Relaxed structures: BiOI on MoS2

In the stack, the two sheets are strained by up to about 3% to share a cell.

The stack (Bi16I16Mo15O16S30), relaxed in r2SCAN+rVV10:
93
Lattice="11.3591 0 0 -0.2217 11.357 0 0 0 26.8793" pbc="T T F"
S 6.558 0.252 6.991
S 3.515 1.009 6.996
S 0.472 1.764 6.994
S 8.785 2.524 6.991
S 5.742 3.28 6.996
S 2.702 4.034 6.994
S 11.012 4.795 6.989
S 7.97 5.551 6.996
S 4.93 6.305 6.994
S 1.881 7.067 6.987
S 10.197 7.823 6.995
S 7.155 8.578 6.994
S 4.108 9.339 6.989
S 1.066 10.094 6.995
S 9.381 10.851 6.993
Mo 1.41 5.301 8.548
Mo 3.637 7.572 8.548
Mo 11.356 0.002 8.558
Mo 8.31 0.762 8.554
Mo 5.268 1.516 8.558
Mo 2.224 2.273 8.56
Mo 10.539 3.032 8.553
Mo 7.496 3.788 8.558
Mo 4.452 4.545 8.562
Mo 9.724 6.06 8.558
Mo 6.68 6.817 8.561
Mo 0.591 8.332 8.557
Mo 8.907 9.089 8.558
Mo 5.862 9.845 8.552
Mo 2.819 10.602 8.558
S 6.558 0.248 10.119
S 3.517 1.008 10.125
S 0.465 1.767 10.119
S 8.789 2.523 10.12
S 5.745 3.278 10.123
S 2.695 4.038 10.125
S 11.021 4.795 10.112
S 7.971 5.549 10.124
S 4.925 6.312 10.125
S 1.886 7.062 10.104
S 10.198 7.822 10.127
S 7.152 8.585 10.12
S 4.109 9.33 10.11
S 1.066 10.094 10.127
S 9.377 10.856 10.115
I 1.709 1.59 13.733
I 7.382 1.591 13.728
I 4.486 4.43 13.728
I 10.158 4.424 13.737
I 1.587 7.271 13.748
I 7.27 7.262 13.732
I 4.38 10.116 13.739
I 10.061 10.101 13.737
Bi 4.542 1.588 15.583
Bi 10.221 1.59 15.586
Bi 1.649 4.427 15.587
Bi 7.328 4.429 15.583
Bi 4.433 7.265 15.587
Bi 10.111 7.269 15.586
Bi 1.535 10.107 15.586
Bi 7.215 10.107 15.586
O 0.311 0.171 16.788
O 3.15 0.172 16.814
O 5.991 0.171 16.789
O 8.829 0.171 16.812
O 0.255 3.01 16.812
O 3.094 3.011 16.788
O 5.934 3.01 16.813
O 8.775 3.009 16.788
O 0.199 5.849 16.789
O 3.04 5.849 16.813
O 8.718 5.849 16.814
O 5.878 5.85 16.788
O 0.144 8.689 16.814
O 2.984 8.689 16.788
O 5.824 8.689 16.812
O 8.663 8.689 16.788
Bi 1.703 1.589 18.016
Bi 7.381 1.59 18.016
Bi 4.488 4.427 18.016
Bi 10.166 4.429 18.016
Bi 1.592 7.267 18.016
Bi 7.272 7.267 18.016
Bi 4.376 10.107 18.016
Bi 10.055 10.107 18.016
I 4.542 1.589 19.865
I 10.222 1.589 19.865
I 1.647 4.429 19.865
I 7.327 4.429 19.865
I 4.431 7.268 19.865
I 10.111 7.268 19.865
I 1.536 10.107 19.865
I 7.216 10.107 19.865
